Relaxed structures: P4/mbm Ta3B2(110) on P3121 GaPO4(0001)

3 cells of Ta3B2(110) on 4 of GaPO4(0001), with [1-10] along [10-10]; the film is strained by −1.6% and −3.9% in the plane and +1.4% along its normal. The learned potential PET-MAD placed the film on the substrate, for up to three pairs of terminations. DFT then relaxed up to 6 Å on each side of the interface, with the rest of the substrate held and the rest of the film rigid, and the same atoms of each slab alone.

The interface (36 B, 24 Ga, 96 O, 24 P and 54 Ta atoms), relaxed in r2SCAN+rVV10:
234
Lattice="-7.2635 4.1936 0 -4.8423 -8.3872 0 0 0 50.4" pbc="T T F"
O -6.306 -6.288 7.535
O -3.885 -2.095 7.535
O -8.737 -1.862 7.788
O -6.316 2.332 7.788
O -4.115 -6.561 8.817
P -5.679 -6.439 8.834
O -1.693 -2.368 8.817
P -3.258 -2.245 8.834
Ga -10.066 -1.106 8.803
Ga -7.645 3.088 8.803
O -6.507 -2.677 8.903
O -4.086 1.517 8.903
P -7.957 -2.513 8.994
P -5.536 1.681 8.994
O -8.743 -3.756 9.459
O -3.636 -3.768 9.475
O -6.322 0.438 9.459
O -1.215 0.425 9.475
O -6.059 -5.517 10.019
O -3.638 -1.324 10.019
O -8.521 -1.362 10.096
O -6.099 2.831 10.096
Ga -5.096 -4.139 10.713
Ga -2.675 0.055 10.713
Ga -9.863 -4.208 10.804
Ga -7.442 -0.014 10.804
O -10.889 -2.869 11.487
O -6.072 -2.844 11.487
O -8.468 1.325 11.487
O -3.651 1.35 11.487
O -4.105 -4.752 12.192
O -1.684 -0.558 12.192
O -8.939 -4.731 12.285
O -6.518 -0.537 12.285
P -8.356 -6.086 12.674
P -3.514 -6.086 12.674
P -5.935 -1.893 12.674
P -1.093 -1.892 12.674
O -6.889 -5.89 13.067
O -9.31 -1.696 13.067
O -4.468 -1.696 13.067
O -6.889 2.497 13.067
O -4.245 -6.685 13.88
O -6.666 -2.492 13.88
O -1.823 -2.492 13.88
O -4.245 1.702 13.88
Ga -5.938 -6.489 14.513
Ga -8.359 -2.295 14.513
Ga -3.517 -2.295 14.513
Ga -5.938 1.898 14.513
O -9.036 -3.86 15.146
O -4.194 -3.86 15.146
O -6.615 0.333 15.146
O -1.773 0.333 15.146
O -5.982 -5.366 15.959
O -8.403 -1.172 15.959
O -3.561 -1.172 15.959
O -5.982 3.021 15.959
P -9.921 -4.194 16.352
P -5.078 -4.194 16.352
P -7.499 0 16.352
P -2.657 0 16.352
O -10.824 -3.021 16.744
O -5.982 -3.021 16.744
O -8.403 1.172 16.744
O -3.561 1.172 16.744
O -9.036 -4.527 17.557
O -4.194 -4.527 17.557
O -6.615 -0.333 17.557
O -1.773 -0.333 17.557
Ga -8.36 -6.092 18.19
Ga -3.517 -6.092 18.19
Ga -5.938 -1.898 18.19
Ga -1.096 -1.898 18.19
O -6.666 -5.895 18.823
O -9.087 -1.702 18.823
O -4.245 -1.702 18.823
O -6.666 2.492 18.823
O -4.468 -6.691 19.636
O -6.889 -2.497 19.636
O -2.047 -2.497 19.636
O -4.468 1.696 19.636
P -5.935 -6.495 20.029
P -8.356 -2.301 20.029
P -3.514 -2.301 20.029
P -5.935 1.892 20.029
O -8.92 -3.67 20.421
O -4.077 -3.67 20.421
O -6.498 0.524 20.421
O -1.656 0.524 20.421
O -6.089 -5.562 21.234
O -8.51 -1.369 21.234
O -3.667 -1.369 21.234
O -6.089 2.825 21.234
Ga -9.914 -4.194 21.867
Ga -5.072 -4.194 21.867
Ga -7.493 0 21.867
Ga -2.65 0 21.867
O -10.931 -2.825 22.5
O -6.089 -2.825 22.5
O -8.51 1.369 22.5
O -3.667 1.369 22.5
O -8.92 -4.718 23.313
O -4.077 -4.718 23.313
O -6.498 -0.524 23.313
O -1.656 -0.524 23.313
P -8.37 -6.089 23.711
P -3.546 -6.103 23.724
P -5.956 -1.9 23.717
P -1.095 -1.897 23.717
O -6.905 -5.866 24.101
O -4.49 -1.711 24.134
O -9.352 -1.712 24.172
O -6.899 2.501 24.161
O -4.308 -6.747 24.887
O -6.705 -2.48 24.927
O -1.824 -2.534 24.906
O -4.284 1.707 24.906
Ga -6.004 -6.582 25.517
Ga -3.535 -2.439 25.502
Ga -8.391 -2.325 25.594
Ga -5.933 1.929 25.612
O -2.096 0.315 25.927
O -4.116 -4.07 26.063
O -8.971 -3.878 26.318
O -6.68 0.424 26.339
O -5.974 -5.482 26.977
O -3.407 -1.485 27.042
O -8.394 -1.199 27.067
O -5.83 2.912 27.137
P -4.994 -4.353 27.293
P -2.645 -0.166 27.281
P -9.928 -4.171 27.488
P -7.38 -0.159 27.548
O -10.957 -3.071 27.715
O -5.704 -3.103 27.765
O -3.573 0.828 27.948
O -1.402 -0.439 28.136
O -4.055 -4.844 28.443
O -8.202 0.875 28.439
O -6.376 -0.7 28.585
O -9.117 -4.359 28.803
Ga -5.972 -2.586 29.592
Ta -4.12 -6.672 29.701
Ta -2.552 -4.224 29.739
Ta -7.945 2.859 29.736
Ga -4.175 0.798 29.799
Ta -10.151 -5.207 30.501
Ta -8.652 -2.491 30.485
Ta -6.933 0.357 30.46
B -4.14 -3.129 31.072
B -2.546 -0.289 31.121
B -5.764 -5.924 31.17
Ta -6.3 -3.795 31.898
B -10.241 -3.334 31.915
Ta -2.063 -2.444 31.925
Ta -4.658 -0.964 31.923
B -8.614 -0.541 31.862
B -6.979 2.245 31.919
Ta -5.311 -8.047 31.95
Ta -7.86 -6.503 31.964
Ta -3.691 -5.236 32.017
B -8.67 -4.24 32.005
B -7.062 -1.431 31.973
B -5.448 1.351 32.049
B -4.219 -3.082 32.906
B -2.591 -0.283 32.937
B -5.808 -5.878 32.982
Ta -8.645 -2.381 33.548
Ta -7.034 0.402 33.543
Ta -10.261 -5.188 33.566
Ta -6.027 -2.047 34.145
Ta -7.636 -4.826 34.173
Ta -2.394 -4.127 34.182
Ta -11.264 -2.745 34.198
Ta -0.781 -1.343 34.178
Ta -4.407 0.755 34.17
Ta -6.633 -7.283 34.832
Ta -5.019 -4.48 34.843
Ta -3.407 -1.689 34.821
B -7.833 -0.997 35.441
B -6.221 1.799 35.442
B -9.447 -3.789 35.453
B -5.027 -6.341 36.407
Ta -8.969 -5.93 36.406
B -6.615 -5.429 36.406
Ta -11.552 -4.442 36.407
B -3.413 -3.546 36.407
Ta -7.355 -3.135 36.406
B -5.001 -2.633 36.406
Ta -9.937 -1.646 36.407
B -1.799 -0.75 36.407
Ta -5.741 -0.339 36.406
B -3.387 0.163 36.406
Ta -8.323 1.15 36.407
B -9.454 -3.788 37.37
B -7.84 -0.992 37.37
B -6.226 1.804 37.37
Ta -6.636 -7.278 37.967
Ta -5.022 -4.483 37.967
Ta -3.408 -1.687 37.967
Ta -7.639 -4.835 38.646
Ta -11.265 -2.742 38.597
Ta -6.025 -2.04 38.646
Ta -9.651 0.054 38.597
Ta -4.411 0.756 38.646
Ta -8.037 2.85 38.597
Ta -10.26 -5.187 39.246
Ta -8.646 -2.391 39.246
Ta -7.032 0.405 39.246
B -5.841 -5.877 39.808
B -4.227 -3.081 39.808
B -2.613 -0.286 39.808
Ta -5.313 -8.043 40.783
Ta -3.699 -5.248 40.783
B -8.657 -4.252 40.79
B -10.237 -3.336 40.839
Ta -2.084 -2.452 40.783
B -7.043 -1.456 40.79
B -8.623 -0.54 40.839
B -5.429 1.34 40.79
B -7.008 2.255 40.839
Ta -7.879 -6.562 40.905
Ta -6.265 -3.766 40.905
Ta -4.651 -0.971 40.905
B -5.753 -5.925 41.586
B -4.139 -3.129 41.586
B -2.525 -0.333 41.586
Ta -10.282 -5.175 42.248
Ta -8.668 -2.379 42.248
Ta -7.054 0.416 42.248
Ta -4.076 -6.891 42.944
Ta -2.462 -4.095 42.944
Ta -0.848 -1.3 42.944

The strained slab of P4/mbm Ta3B2(110) alone (36 B and 54 Ta atoms), relaxed in r2SCAN+rVV10:
90
Lattice="-7.2635 4.1936 0 -4.8423 -8.3872 0 0 0 26.88" pbc="T T F"
Ta -11.31 -2.825 6.811
Ta -9.696 -0.03 6.811
Ta -8.082 2.766 6.811
Ta -8.717 -2.459 7.544
Ta -7.103 0.337 7.544
Ta -5.489 3.133 7.544
B -5.746 -6.038 8.227
B -4.132 -3.242 8.227
B -2.518 -0.446 8.227
Ta -6.264 -3.875 8.926
Ta -4.65 -1.079 8.925
Ta -3.036 1.717 8.925
Ta -3.704 -5.353 9.039
B -8.691 -4.338 8.978
B -10.252 -3.436 8.982
Ta -2.09 -2.557 9.039
B -7.076 -1.542 8.979
B -8.638 -0.641 8.982
Ta -0.476 0.239 9.039
B -5.462 1.254 8.978
B -7.024 2.155 8.982
B -5.829 -5.99 10.013
B -4.215 -3.194 10.013
B -2.6 -0.399 10.013
Ta -8.647 -2.499 10.588
Ta -7.033 0.296 10.588
Ta -5.419 3.092 10.588
Ta -7.647 -4.94 11.177
Ta -11.272 -2.848 11.232
Ta -6.033 -2.145 11.177
Ta -9.658 -0.052 11.232
Ta -4.418 0.651 11.177
Ta -8.044 2.744 11.232
Ta -5.033 -4.586 11.869
Ta -3.419 -1.79 11.869
Ta -1.804 1.006 11.869
B -9.45 -3.899 12.478
B -7.836 -1.103 12.478
B -6.222 1.692 12.478
B -5.035 -6.446 13.44
B -6.623 -5.533 13.44
B -3.421 -3.65 13.44
Ta -7.363 -3.239 13.44
B -5.009 -2.738 13.44
Ta -9.945 -1.751 13.44
B -1.806 -0.855 13.44
Ta -5.749 -0.444 13.44
B -3.395 0.058 13.44
Ta -8.331 1.045 13.44
Ta -4.135 2.352 13.44
Ta -6.717 3.841 13.44
B -9.462 -3.893 14.404
B -7.847 -1.097 14.404
B -6.233 1.699 14.404
Ta -5.03 -4.587 15
Ta -3.416 -1.792 15
Ta -1.802 1.004 15
Ta -11.273 -2.847 15.631
Ta -9.659 -0.051 15.631
Ta -8.044 2.745 15.631
Ta -7.647 -4.94 15.68
Ta -6.032 -2.144 15.68
Ta -4.418 0.651 15.68
Ta -8.654 -2.496 16.28
Ta -7.04 0.3 16.28
Ta -5.425 3.096 16.28
B -5.849 -5.982 16.842
B -4.234 -3.186 16.842
B -2.62 -0.391 16.842
Ta -3.706 -5.353 17.817
B -8.665 -4.356 17.824
Ta -2.092 -2.557 17.817
B -7.05 -1.561 17.824
Ta -0.478 0.239 17.817
B -5.436 1.235 17.824
Ta -6.272 -3.871 17.939
B -10.244 -3.441 17.873
Ta -4.658 -1.075 17.939
B -8.63 -0.645 17.873
Ta -3.044 1.72 17.939
B -7.016 2.151 17.873
B -5.761 -6.03 18.62
B -4.146 -3.234 18.62
B -2.532 -0.438 18.62
Ta -8.676 -2.484 19.282
Ta -7.062 0.312 19.282
Ta -5.447 3.107 19.282
Ta -4.084 -6.996 19.978
Ta -2.47 -4.2 19.978
Ta -0.855 -1.404 19.978

The interface (36 B, 24 Ga, 96 O, 24 P and 54 Ta atoms), relaxed in r2SCAN+rVV10:
234
Lattice="-7.2635 4.1936 0 -4.8423 -8.3872 0 0 0 48" pbc="T T F"
O -6.306 -6.288 6.519
O -3.885 -2.095 6.519
O -8.737 -1.862 6.773
O -6.316 2.332 6.773
O -4.115 -6.561 7.802
P -5.679 -6.439 7.818
O -1.693 -2.368 7.802
P -3.258 -2.245 7.818
Ga -10.066 -1.106 7.788
Ga -7.645 3.088 7.788
O -6.507 -2.677 7.887
O -4.086 1.517 7.887
P -7.957 -2.513 7.978
P -5.536 1.681 7.978
O -8.743 -3.756 8.444
O -6.322 0.438 8.444
O -3.636 -3.768 8.459
O -1.215 0.425 8.459
O -6.059 -5.517 9.004
O -3.638 -1.324 9.004
O -8.521 -1.362 9.08
O -6.099 2.831 9.08
Ga -5.096 -4.139 9.698
Ga -2.675 0.055 9.698
Ga -9.863 -4.208 9.789
Ga -7.442 -0.014 9.789
O -10.889 -2.869 10.472
O -6.072 -2.844 10.472
O -8.468 1.325 10.472
O -3.651 1.35 10.472
O -4.105 -4.752 11.176
O -1.684 -0.558 11.176
O -8.939 -4.731 11.27
O -6.518 -0.537 11.27
P -8.356 -6.086 11.659
P -3.514 -6.086 11.659
P -5.935 -1.893 11.659
P -1.093 -1.892 11.659
O -6.889 -5.89 12.052
O -9.31 -1.696 12.052
O -4.468 -1.696 12.052
O -6.889 2.497 12.052
O -4.245 -6.685 12.865
O -6.666 -2.492 12.865
O -1.823 -2.492 12.865
O -4.245 1.702 12.865
Ga -5.938 -6.489 13.498
Ga -8.359 -2.295 13.498
Ga -3.517 -2.295 13.498
Ga -5.938 1.898 13.498
O -9.036 -3.86 14.131
O -4.194 -3.86 14.131
O -6.615 0.333 14.131
O -1.773 0.333 14.131
O -5.982 -5.366 14.944
O -8.403 -1.172 14.944
O -3.561 -1.172 14.944
O -5.982 3.021 14.944
P -9.921 -4.194 15.336
P -5.078 -4.194 15.336
P -7.499 0 15.336
P -2.657 0 15.336
O -10.824 -3.021 15.729
O -5.982 -3.021 15.729
O -8.403 1.172 15.729
O -3.561 1.172 15.729
O -9.036 -4.527 16.542
O -4.194 -4.527 16.542
O -6.615 -0.333 16.542
O -1.773 -0.333 16.542
Ga -8.36 -6.092 17.175
Ga -3.517 -6.092 17.175
Ga -5.938 -1.898 17.175
Ga -1.096 -1.898 17.175
O -6.666 -5.895 17.808
O -9.087 -1.702 17.808
O -4.245 -1.702 17.808
O -6.666 2.492 17.808
O -4.468 -6.691 18.621
O -6.889 -2.497 18.621
O -2.047 -2.497 18.621
O -4.468 1.696 18.621
P -5.935 -6.495 19.014
P -8.356 -2.301 19.014
P -3.514 -2.301 19.014
P -5.935 1.892 19.014
O -8.92 -3.67 19.406
O -4.077 -3.67 19.406
O -6.498 0.524 19.406
O -1.656 0.524 19.406
O -6.089 -5.562 20.219
O -8.51 -1.369 20.219
O -3.667 -1.369 20.219
O -6.089 2.825 20.219
Ga -9.914 -4.194 20.852
Ga -5.072 -4.194 20.852
Ga -7.493 0 20.852
Ga -2.65 0 20.852
O -10.931 -2.825 21.485
O -6.089 -2.825 21.485
O -8.51 1.369 21.485
O -3.667 1.369 21.485
O -8.92 -4.718 22.298
O -4.077 -4.718 22.298
O -6.498 -0.524 22.298
O -1.656 -0.524 22.298
P -8.405 -6.106 22.721
P -3.521 -6.095 22.709
P -5.953 -1.901 22.695
P -8.346 2.309 22.676
O -6.875 2.541 23.024
O -4.482 -1.731 23.101
O -6.955 -5.947 23.205
O -9.324 -1.699 23.154
O -4.272 -6.707 23.893
O -6.692 -2.513 23.89
O -1.806 -2.487 23.879
O -4.365 1.682 23.888
Ga -3.508 -2.431 24.466
Ga -6.034 1.99 24.536
Ga -5.935 -6.542 24.604
Ga -8.357 -2.317 24.591
O -7.004 0.543 25.069
O -3.914 -4.045 25.197
O -9.083 -3.854 25.234
O -1.456 0.158 25.233
O -3.504 -1.232 25.843
O -6.179 3.155 25.935
O -5.865 -5.372 26.019
O -8.096 -1.383 26.152
P -2.522 -0.154 26.288
P -10.012 -4.167 26.415
P -4.901 -4.231 26.368
P -7.539 0.029 26.403
O -3.32 1.145 26.495
O -5.674 -2.932 26.605
O -10.721 -2.943 26.989
O -8.644 0.835 27.093
O -6.309 0.004 27.363
O -9.184 -4.816 27.549
O -1.873 -0.645 27.616
O -4.088 -4.596 27.657
Ga -5.628 -1.758 28.099
Ga -3.814 1.645 28.181
Ta -10.887 -2.253 29.023
Ta -9.226 0.529 29.095
Ta -7.657 3.392 29.196
Ta -9.758 -4.695 29.617
Ta -3.056 -1.153 29.633
Ta -6.524 0.818 29.556
Ta -4.667 -3.989 29.68
Ta -8.204 -1.96 29.721
Ta -6.245 -6.725 29.778
Ta -7.214 -4.353 30.613
Ta -5.605 -1.569 30.617
Ta -3.999 1.243 30.616
B -8.416 1.923 30.85
B -11.623 -3.652 30.909
B -10.073 -0.846 30.897
Ta -9.582 -2.971 31.942
Ta -3.254 -2.913 31.936
Ta -7.972 -0.192 31.916
Ta -1.63 -0.122 31.94
Ta -6.348 2.602 31.936
B -7.225 -6.209 32.031
Ta -4.865 -5.711 31.957
B -8.85 -5.268 32.014
B -5.605 -3.424 32.018
B -7.228 -2.488 32.021
B -3.988 -0.629 32.009
B -5.626 0.312 32
B -11.658 -3.658 32.926
B -10.043 -0.846 32.935
B -8.429 1.938 32.913
Ta -7.224 -4.349 33.594
Ta -5.611 -1.553 33.597
Ta -3.997 1.241 33.601
Ta -6.212 -6.803 34.197
Ta -9.851 -4.695 34.194
Ta -4.594 -4 34.198
Ta -8.234 -1.897 34.194
Ta -2.981 -1.206 34.19
Ta -6.626 0.894 34.186
Ta -10.853 -2.253 34.853
Ta -9.239 0.542 34.853
Ta -7.625 3.338 34.853
B -8.027 -5.749 35.46
B -6.413 -2.953 35.46
B -4.799 -0.157 35.46
B -5.189 -7.385 36.424
Ta -5.931 -5.096 36.424
B -3.575 -4.589 36.424
B -10.868 -4.11 36.424
Ta -8.511 -3.604 36.424
Ta -4.317 -2.3 36.424
B -1.961 -1.793 36.424
B -9.254 -1.315 36.424
Ta -6.897 -0.808 36.424
Ta -2.703 0.495 36.424
B -7.64 1.481 36.424
Ta -5.283 1.987 36.424
B -8.028 -5.747 37.377
B -6.414 -2.952 37.377
B -4.8 -0.156 37.377
Ta -10.853 -2.252 37.993
Ta -9.239 0.543 37.993
Ta -7.625 3.339 37.993
Ta -6.203 -6.802 38.639
Ta -9.853 -4.694 38.638
Ta -4.588 -4.006 38.639
Ta -8.239 -1.898 38.638
Ta -2.974 -1.21 38.639
Ta -6.625 0.897 38.638
Ta -7.222 -4.35 39.3
Ta -5.608 -1.554 39.3
Ta -3.993 1.241 39.3
B -11.66 -3.652 39.815
B -10.046 -0.857 39.815
B -8.432 1.939 39.815
B -7.258 -6.192 40.701
B -8.797 -5.304 40.703
B -5.644 -3.397 40.701
B -7.183 -2.508 40.703
B -4.03 -0.601 40.701
B -5.569 0.287 40.703
Ta -4.891 -5.697 40.921
Ta -9.555 -3.004 40.918
Ta -3.277 -2.901 40.921
Ta -7.94 -0.208 40.918
Ta -1.663 -0.105 40.921
Ta -6.326 2.588 40.918
B -11.658 -3.651 41.545
B -10.044 -0.855 41.545
B -8.43 1.941 41.545

The strained slab of P4/mbm Ta3B2(110) alone (36 B and 54 Ta atoms), relaxed in r2SCAN+rVV10:
90
Lattice="-7.2635 4.1936 0 -4.8423 -8.3872 0 0 0 25.6" pbc="T T F"
Ta -10.873 -2.265 6.668
Ta -9.259 0.53 6.668
Ta -7.645 3.326 6.668
Ta -6.234 -6.808 7.049
Ta -9.863 -4.712 7.049
Ta -4.62 -4.012 7.049
Ta -8.249 -1.917 7.049
Ta -3.006 -1.216 7.049
Ta -6.635 0.879 7.049
Ta -7.241 -4.362 7.904
Ta -5.627 -1.567 7.904
Ta -4.013 1.229 7.904
B -11.68 -3.663 8.384
B -10.066 -0.868 8.384
B -8.452 1.928 8.384
B -7.25 -6.221 9.346
Ta -4.9 -5.714 9.349
B -8.847 -5.299 9.346
B -5.636 -3.426 9.346
Ta -9.583 -3.01 9.349
Ta -3.286 -2.918 9.349
B -7.233 -2.503 9.346
B -4.022 -0.63 9.346
Ta -7.969 -0.215 9.349
Ta -1.672 -0.123 9.349
B -5.619 0.292 9.346
Ta -6.355 2.581 9.349
B -11.68 -3.663 10.324
B -10.066 -0.868 10.324
B -8.452 1.928 10.324
Ta -7.242 -4.362 10.945
Ta -5.627 -1.567 10.945
Ta -4.013 1.229 10.945
Ta -6.236 -6.807 11.572
Ta -9.861 -4.713 11.572
Ta -4.622 -4.011 11.572
Ta -8.247 -1.918 11.572
Ta -3.007 -1.215 11.572
Ta -6.633 0.878 11.572
Ta -10.873 -2.265 12.228
Ta -9.259 0.53 12.228
Ta -7.645 3.326 12.228
B -8.048 -5.761 12.835
B -6.434 -2.965 12.835
B -4.82 -0.17 12.835
B -5.209 -7.397 13.799
Ta -5.951 -5.108 13.799
B -3.595 -4.601 13.799
B -10.888 -4.122 13.799
Ta -8.532 -3.616 13.799
Ta -4.337 -2.312 13.799
B -1.981 -1.805 13.799
B -9.274 -1.327 13.799
Ta -6.918 -0.821 13.799
Ta -2.723 0.483 13.799
B -7.66 1.469 13.799
Ta -5.303 1.975 13.799
B -8.048 -5.76 14.752
B -6.434 -2.964 14.752
B -4.82 -0.168 14.752
Ta -10.873 -2.265 15.368
Ta -9.259 0.531 15.368
Ta -7.645 3.327 15.368
Ta -6.223 -6.814 16.014
Ta -9.873 -4.706 16.013
Ta -4.609 -4.018 16.014
Ta -8.259 -1.91 16.013
Ta -2.995 -1.222 16.014
Ta -6.645 0.885 16.013
Ta -7.242 -4.362 16.675
Ta -5.628 -1.567 16.675
Ta -4.014 1.229 16.675
B -11.681 -3.665 17.19
B -10.066 -0.869 17.19
B -8.452 1.927 17.19
B -7.279 -6.204 18.076
B -8.817 -5.316 18.077
B -5.665 -3.409 18.076
B -7.203 -2.521 18.077
B -4.051 -0.613 18.076
B -5.589 0.275 18.077
Ta -4.911 -5.709 18.296
Ta -9.575 -3.016 18.293
Ta -3.297 -2.913 18.296
Ta -7.961 -0.22 18.293
Ta -1.683 -0.117 18.296
Ta -6.347 2.575 18.293
B -11.678 -3.663 18.92
B -10.064 -0.867 18.92
B -8.45 1.929 18.92

The interface (36 B, 24 Ga, 96 O, 24 P and 54 Ta atoms), relaxed in r2SCAN+rVV10:
234
Lattice="-7.2635 4.1936 0 -4.8423 -8.3872 0 0 0 48" pbc="T T F"
O -6.306 -6.288 6.64
O -3.885 -2.095 6.64
O -8.737 -1.862 6.894
O -6.316 2.332 6.894
O -4.115 -6.561 7.923
P -5.679 -6.439 7.939
O -1.693 -2.368 7.923
P -3.258 -2.245 7.939
Ga -10.066 -1.106 7.909
Ga -7.645 3.088 7.909
O -6.507 -2.677 8.008
O -4.086 1.517 8.008
P -7.957 -2.513 8.099
P -5.536 1.681 8.099
O -8.743 -3.756 8.565
O -3.636 -3.768 8.58
O -6.322 0.438 8.565
O -1.215 0.425 8.58
O -6.059 -5.517 9.125
O -3.638 -1.324 9.125
O -8.521 -1.362 9.201
O -6.099 2.831 9.201
Ga -5.096 -4.139 9.819
Ga -2.675 0.055 9.819
Ga -9.863 -4.208 9.91
Ga -7.442 -0.014 9.91
O -10.889 -2.869 10.593
O -6.072 -2.844 10.593
O -8.468 1.325 10.593
O -3.651 1.35 10.593
O -4.105 -4.752 11.297
O -1.684 -0.558 11.297
O -8.939 -4.731 11.391
O -6.518 -0.537 11.391
P -8.356 -6.086 11.78
P -3.514 -6.086 11.78
P -5.935 -1.893 11.78
P -1.093 -1.892 11.78
O -6.889 -5.89 12.173
O -9.31 -1.696 12.173
O -4.468 -1.696 12.173
O -6.889 2.497 12.173
O -4.245 -6.685 12.986
O -6.666 -2.492 12.986
O -1.823 -2.492 12.986
O -4.245 1.702 12.986
Ga -5.938 -6.489 13.619
Ga -8.359 -2.295 13.619
Ga -3.517 -2.295 13.619
Ga -5.938 1.898 13.619
O -9.036 -3.86 14.252
O -4.194 -3.86 14.252
O -6.615 0.333 14.252
O -1.773 0.333 14.252
O -5.982 -5.366 15.065
O -8.403 -1.172 15.065
O -3.561 -1.172 15.065
O -5.982 3.021 15.065
P -9.921 -4.194 15.457
P -5.078 -4.194 15.457
P -7.499 0 15.457
P -2.657 0 15.457
O -10.824 -3.021 15.85
O -5.982 -3.021 15.85
O -8.403 1.172 15.85
O -3.561 1.172 15.85
O -9.036 -4.527 16.663
O -4.194 -4.527 16.663
O -6.615 -0.333 16.663
O -1.773 -0.333 16.663
Ga -8.36 -6.092 17.296
Ga -3.517 -6.092 17.296
Ga -5.938 -1.898 17.296
Ga -1.096 -1.898 17.296
O -6.666 -5.895 17.929
O -9.087 -1.702 17.929
O -4.245 -1.702 17.929
O -6.666 2.492 17.929
O -4.468 -6.691 18.742
O -6.889 -2.497 18.742
O -2.047 -2.497 18.742
O -4.468 1.696 18.742
P -5.935 -6.495 19.135
P -8.356 -2.301 19.135
P -3.514 -2.301 19.135
P -5.935 1.892 19.135
O -8.92 -3.67 19.527
O -4.077 -3.67 19.527
O -6.498 0.524 19.527
O -1.656 0.524 19.527
O -6.089 -5.562 20.34
O -8.51 -1.369 20.34
O -3.667 -1.369 20.34
O -6.089 2.825 20.34
Ga -9.914 -4.194 20.973
Ga -5.072 -4.194 20.973
Ga -7.493 0 20.973
Ga -2.65 0 20.973
O -10.931 -2.825 21.606
O -6.089 -2.825 21.606
O -8.51 1.369 21.606
O -3.667 1.369 21.606
O -8.92 -4.718 22.419
O -4.077 -4.718 22.419
O -6.498 -0.524 22.419
O -1.656 -0.524 22.419
P -8.315 -6.067 22.782
P -10.774 -1.896 22.828
P -5.96 -1.908 22.843
P -8.342 2.303 22.805
O -6.823 -5.866 23.039
O -6.854 2.462 23.132
O -9.315 -1.75 23.283
O -4.507 -1.733 23.334
O -6.748 -2.538 23.998
O -1.79 -2.475 24.034
O -4.161 1.79 24.047
O -4.25 -6.666 24.051
Ga -5.966 -6.377 24.548
Ga -5.896 1.944 24.588
Ga -8.366 -2.27 24.777
Ga -3.443 -2.265 24.753
O -1.894 0.45 25.059
O -6.304 0.33 25.31
O -3.975 -3.873 25.457
O -6.242 -4.958 25.666
O -6.218 3.381 25.69
O -8.929 -3.705 25.799
O -8.243 -1.04 26.103
O -3.326 -1.163 26.265
P -5.209 -4.069 26.357
P -7.342 0.155 26.443
P -2.549 0.184 26.415
P -10.105 -4.256 26.596
O -5.811 -2.705 26.713
O -3.603 1.24 26.804
O -8.102 1.369 26.815
O -10.841 -3.084 27.337
O -1.472 0.241 27.479
O -4.825 -4.794 27.644
O -6.453 -0.264 27.733
O -9.675 -5.164 27.771
Ga -5.131 -1.633 28.141
Ga -3.538 1.785 28.59
B -11.197 -3.067 28.739
B -9.516 -0.313 29.107
B -7.915 2.423 29.064
Ta -4.394 -5.112 29.531
Ta -7.392 0.305 29.6
Ta -1.192 0.38 29.552
Ta -2.741 -2.379 29.743
Ta -5.842 3.088 29.719
B -6.803 -5.698 29.843
Ta -9.021 -2.401 29.832
B -3.604 -0.121 29.805
B -5.15 -2.784 29.922
B -8.236 -4.778 30.014
B -6.685 -2.002 29.986
B -5.062 0.853 29.955
B -11.157 -3.09 30.626
B -7.932 2.465 30.85
B -9.539 -0.308 30.855
Ta -6.699 -3.846 31.362
Ta -5.119 -0.97 31.441
Ta -3.492 1.767 31.484
Ta -5.698 -6.282 31.944
Ta -9.369 -4.144 31.988
Ta -4.103 -3.44 31.982
Ta -7.747 -1.362 32.028
Ta -2.495 -0.662 31.983
Ta -6.135 1.448 32.024
Ta -10.383 -1.701 32.624
Ta -8.757 1.092 32.648
Ta -7.141 3.89 32.624
B -7.532 -5.206 33.277
B -5.923 -2.411 33.293
B -4.306 0.39 33.3
B -4.706 -6.84 34.22
Ta -5.445 -4.549 34.231
B -3.091 -4.048 34.225
B -10.387 -3.559 34.221
Ta -8.028 -3.063 34.237
Ta -3.829 -1.754 34.246
B -1.471 -1.243 34.227
B -8.78 -0.764 34.229
Ta -6.414 -0.263 34.239
Ta -2.214 1.046 34.24
B -7.158 2.042 34.233
Ta -4.791 2.542 34.241
B -7.54 -5.202 35.205
B -5.926 -2.406 35.205
B -4.311 0.389 35.205
Ta -10.365 -1.707 35.813
Ta -8.751 1.089 35.813
Ta -7.137 3.885 35.813
Ta -5.724 -6.25 36.456
Ta -9.356 -4.154 36.456
Ta -4.11 -3.454 36.456
Ta -7.742 -1.358 36.456
Ta -2.496 -0.659 36.456
Ta -6.128 1.438 36.456
Ta -6.734 -3.804 37.056
Ta -5.12 -1.008 37.056
Ta -3.505 1.788 37.056
B -11.172 -3.107 37.702
B -9.558 -0.311 37.702
B -7.944 2.485 37.702
B -6.744 -5.662 38.663
Ta -4.395 -5.154 38.656
B -8.337 -4.744 38.662
B -5.13 -2.867 38.663
Ta -9.071 -2.455 38.657
Ta -2.781 -2.358 38.656
B -6.723 -1.948 38.662
B -3.516 -0.071 38.663
Ta -7.457 0.341 38.657
Ta -1.167 0.437 38.656
B -5.109 0.848 38.662
Ta -5.843 3.136 38.657
B -11.172 -3.106 39.635
B -9.558 -0.31 39.635
B -7.943 2.486 39.635
Ta -6.733 -3.804 40.111
Ta -5.119 -1.008 40.111
Ta -3.504 1.787 40.111
Ta -5.747 -6.237 40.975
Ta -9.334 -4.167 40.974
Ta -4.133 -3.442 40.975
Ta -7.72 -1.371 40.974
Ta -2.519 -0.646 40.975
Ta -6.106 1.425 40.974
Ta -10.366 -1.705 41.362
Ta -8.752 1.091 41.362
Ta -7.138 3.886 41.362
